Relaxed structures: Fm-3m Al(111) on Ibam Ba2ZnSb2(010)

15 cells of Al(111) on 2 of Ba2ZnSb2(010), with [13-4] along [101]; the film is strained by −0.9% and −1.4% in the plane and +1.1% along its normal. The learned potential PET-MAD placed the film on the substrate, for up to three pairs of terminations. DFT then relaxed up to 6 Å on each side of the interface, with the rest of the substrate held and the rest of the film rigid, and the same atoms of each slab alone.

The interface (Al90Ba32Sb32Zn16), relaxed in r2SCAN+rVV10:
170
Lattice="6.9684 7.2047 0 -6.9684 7.2047 0 0 0 53.76" pbc="T T F"
Ba 0.003 5.69 7.039
Ba -3.479 8.738 7.04
Ba 3.49 8.738 7.04
Ba 0.003 12.895 7.039
Sb 0.005 2.134 7.385
Sb -3.48 5.096 7.385
Sb 3.488 5.096 7.385
Sb 0.005 9.339 7.385
Zn -1.739 3.614 8.957
Zn 1.747 3.612 8.956
Zn -1.739 10.819 8.957
Zn 1.747 10.817 8.956
Sb 0.005 5.089 10.475
Sb -3.478 9.333 10.473
Sb 3.49 9.333 10.473
Sb 0.005 12.294 10.475
Ba 0.007 1.453 10.884
Ba -3.482 5.762 10.887
Ba 3.486 5.762 10.887
Ba 0.007 8.658 10.884
Ba 0 5.066 14.055
Ba -3.484 9.344 14.055
Ba 3.484 9.344 14.055
Ba 0 12.271 14.055
Sb 0 1.48 14.429
Sb -3.484 5.725 14.429
Sb 3.484 5.725 14.429
Sb 0 8.684 14.429
Zn -5.226 7.205 15.994
Zn -1.742 7.205 15.994
Zn 1.742 7.205 15.994
Zn 5.226 7.205 15.994
Sb 0 5.725 17.559
Sb -3.484 8.684 17.559
Sb 3.484 8.684 17.559
Sb 0 12.93 17.559
Ba 0 2.139 17.933
Ba -3.484 5.066 17.933
Ba 3.484 5.066 17.933
Ba 0 9.344 17.933
Ba 0 5.741 21.142
Ba -3.484 8.668 21.142
Ba 3.484 8.668 21.142
Ba 0 12.946 21.142
Sb 0 2.123 21.515
Sb -3.484 5.082 21.515
Sb 3.484 5.082 21.515
Sb 0 9.328 21.515
Zn -1.742 3.602 23.081
Zn 1.742 3.602 23.081
Zn -1.742 10.807 23.081
Zn 1.742 10.807 23.081
Sb 0 5.082 24.646
Sb -3.484 9.327 24.646
Sb 3.484 9.328 24.646
Sb 0 12.287 24.646
Ba 0 1.464 25.02
Ba -3.484 5.741 25.02
Ba 3.484 5.741 25.02
Ba 0 8.668 25.02
Ba -0.006 5.096 28.213
Ba -3.466 9.362 28.211
Ba 3.489 9.356 28.19
Ba 0.014 12.305 28.197
Sb 0.016 1.52 28.606
Sb -3.484 5.74 28.561
Sb 3.49 5.735 28.611
Sb 0.015 8.716 28.558
Zn -5.193 7.231 30.15
Zn -1.739 7.23 30.137
Zn 1.73 7.229 30.144
Zn 5.241 7.233 30.148
Sb -0.046 5.753 31.728
Sb -3.416 8.723 31.728
Sb 3.478 8.716 31.663
Sb 0.03 12.972 31.692
Ba -3.509 5.059 32.048
Ba 0.036 9.396 32.033
Ba 0.018 2.158 32.106
Ba 3.498 5.11 32.112
Al -0.92 6.136 34.466
Al -2.493 8.533 34.518
Al 3.194 8.555 34.455
Al 0.376 13.319 34.473
Al -2.349 3.717 35.129
Al -1.051 10.948 35.125
Al 1.781 10.92 35.076
Al -1.018 1.3 35.245
Al 3.155 3.69 35.235
Al 0.41 3.803 35.216
Al -3.771 6.176 35.221
Al 1.814 6.179 35.154
Al 4.585 6.175 35.238
Al -5.218 8.511 35.15
Al 0.346 8.503 35.232
Al -2.351 6.963 37.435
Al 0.401 11.771 37.424
Al 0.397 2.139 37.518
Al -3.785 4.545 37.474
Al 1.786 4.548 37.511
Al -1.01 4.564 37.472
Al -5.202 6.943 37.475
Al 0.389 6.934 37.491
Al 5.976 6.935 37.511
Al 3.171 6.965 37.499
Al -3.775 9.324 37.476
Al -1.023 9.345 37.475
Al 4.551 9.345 37.479
Al 1.81 9.352 37.45
Al -2.387 11.735 37.503
Al 0.393 0.523 39.816
Al -1 2.925 39.816
Al 1.787 2.925 39.816
Al -2.394 5.326 39.816
Al 0.393 5.327 39.816
Al 3.181 5.327 39.816
Al -3.788 7.728 39.816
Al -1 7.728 39.816
Al 1.787 7.728 39.816
Al 4.574 7.728 39.816
Al -2.394 10.13 39.816
Al 0.393 10.13 39.816
Al 3.181 10.13 39.816
Al -1 12.531 39.816
Al 1.787 12.531 39.816
Al -1 1.324 42.138
Al -2.394 3.725 42.138
Al 0.393 3.725 42.138
Al 3.181 3.725 42.138
Al -3.788 6.127 42.138
Al -1 6.127 42.138
Al 1.787 6.127 42.138
Al 4.574 6.127 42.138
Al -5.181 8.529 42.138
Al -2.394 8.529 42.138
Al 0.393 8.529 42.138
Al 3.181 8.529 42.138
Al -1 10.93 42.138
Al 1.787 10.93 42.138
Al 0.393 13.332 42.138
Al 0.396 2.119 44.453
Al -3.784 4.521 44.453
Al -0.997 4.521 44.453
Al 1.79 4.521 44.453
Al -5.178 6.923 44.453
Al -2.391 6.923 44.453
Al 0.396 6.923 44.453
Al 3.184 6.923 44.453
Al 5.971 6.923 44.453
Al -3.785 9.324 44.453
Al -0.997 9.324 44.453
Al 1.79 9.324 44.453
Al 4.578 9.324 44.453
Al -2.391 11.726 44.453
Al 0.396 11.726 44.453
Al 0.395 0.518 46.788
Al -0.999 2.92 46.788
Al 1.789 2.92 46.788
Al -2.392 5.322 46.788
Al 0.395 5.322 46.788
Al 3.182 5.322 46.788
Al -3.786 7.723 46.788
Al -0.999 7.723 46.788
Al 1.789 7.723 46.788
Al 4.576 7.723 46.788
Al -2.392 10.125 46.788
Al 0.395 10.125 46.788
Al 3.182 10.125 46.788
Al -0.999 12.526 46.788
Al 1.789 12.526 46.788

The strained slab of Fm-3m Al(111) alone (Al90), relaxed in r2SCAN+rVV10:
90
Lattice="6.9684 7.2047 0 -6.9684 7.2047 0 0 0 25.6" pbc="T T F"
Al -0.99 1.364 6.982
Al -2.384 3.766 6.982
Al 0.404 3.766 6.982
Al 3.191 3.766 6.982
Al -3.777 6.168 6.982
Al -0.99 6.168 6.982
Al 1.797 6.168 6.982
Al 4.585 6.168 6.982
Al -5.171 8.569 6.982
Al -2.384 8.569 6.982
Al 0.404 8.569 6.982
Al 3.191 8.569 6.982
Al -0.99 10.971 6.982
Al 1.798 10.971 6.982
Al 0.404 13.372 6.982
Al 0.403 2.166 9.336
Al -3.778 4.568 9.336
Al -0.99 4.568 9.336
Al 1.797 4.568 9.336
Al -5.171 6.969 9.336
Al -2.384 6.969 9.336
Al 0.404 6.969 9.336
Al 3.191 6.969 9.336
Al 5.978 6.969 9.336
Al -3.778 9.371 9.336
Al -0.99 9.371 9.336
Al 1.797 9.371 9.336
Al 4.585 9.371 9.336
Al -2.384 11.772 9.336
Al 0.403 11.772 9.336
Al 0.404 0.559 11.638
Al -0.99 2.96 11.638
Al 1.797 2.96 11.638
Al -5.171 5.362 11.638
Al -2.384 5.362 11.638
Al 0.404 5.362 11.638
Al 3.191 5.362 11.638
Al -3.777 7.763 11.638
Al -0.99 7.763 11.638
Al 1.797 7.763 11.638
Al 4.585 7.763 11.638
Al -2.384 10.165 11.638
Al 0.404 10.165 11.638
Al 3.191 10.165 11.638
Al -0.99 12.567 11.638
Al -0.99 1.359 13.96
Al -2.384 3.761 13.96
Al 0.404 3.761 13.96
Al 3.191 3.761 13.96
Al -3.777 6.162 13.96
Al -0.99 6.162 13.96
Al 1.797 6.162 13.96
Al 4.585 6.162 13.96
Al -5.171 8.564 13.96
Al -2.384 8.564 13.96
Al 0.404 8.564 13.96
Al 3.191 8.564 13.96
Al -0.99 10.966 13.96
Al 1.797 10.966 13.96
Al 0.404 13.367 13.96
Al 0.407 2.155 16.275
Al -3.774 4.556 16.275
Al -0.987 4.556 16.275
Al 1.8 4.556 16.275
Al -5.168 6.958 16.275
Al -2.381 6.958 16.275
Al 0.407 6.958 16.275
Al 3.194 6.958 16.275
Al 5.981 6.958 16.275
Al -3.774 9.36 16.275
Al -0.987 9.36 16.275
Al 1.801 9.36 16.275
Al 4.588 9.36 16.275
Al -2.38 11.761 16.275
Al 0.407 11.761 16.275
Al 0.405 0.554 18.61
Al -0.988 2.955 18.61
Al 1.799 2.955 18.61
Al -5.17 5.357 18.61
Al -2.382 5.357 18.61
Al 0.405 5.357 18.61
Al 3.193 5.357 18.61
Al -3.776 7.758 18.61
Al -0.988 7.758 18.61
Al 1.799 7.758 18.61
Al 4.586 7.758 18.61
Al -2.382 10.16 18.61
Al 0.405 10.16 18.61
Al 3.193 10.16 18.61
Al -0.988 12.562 18.61
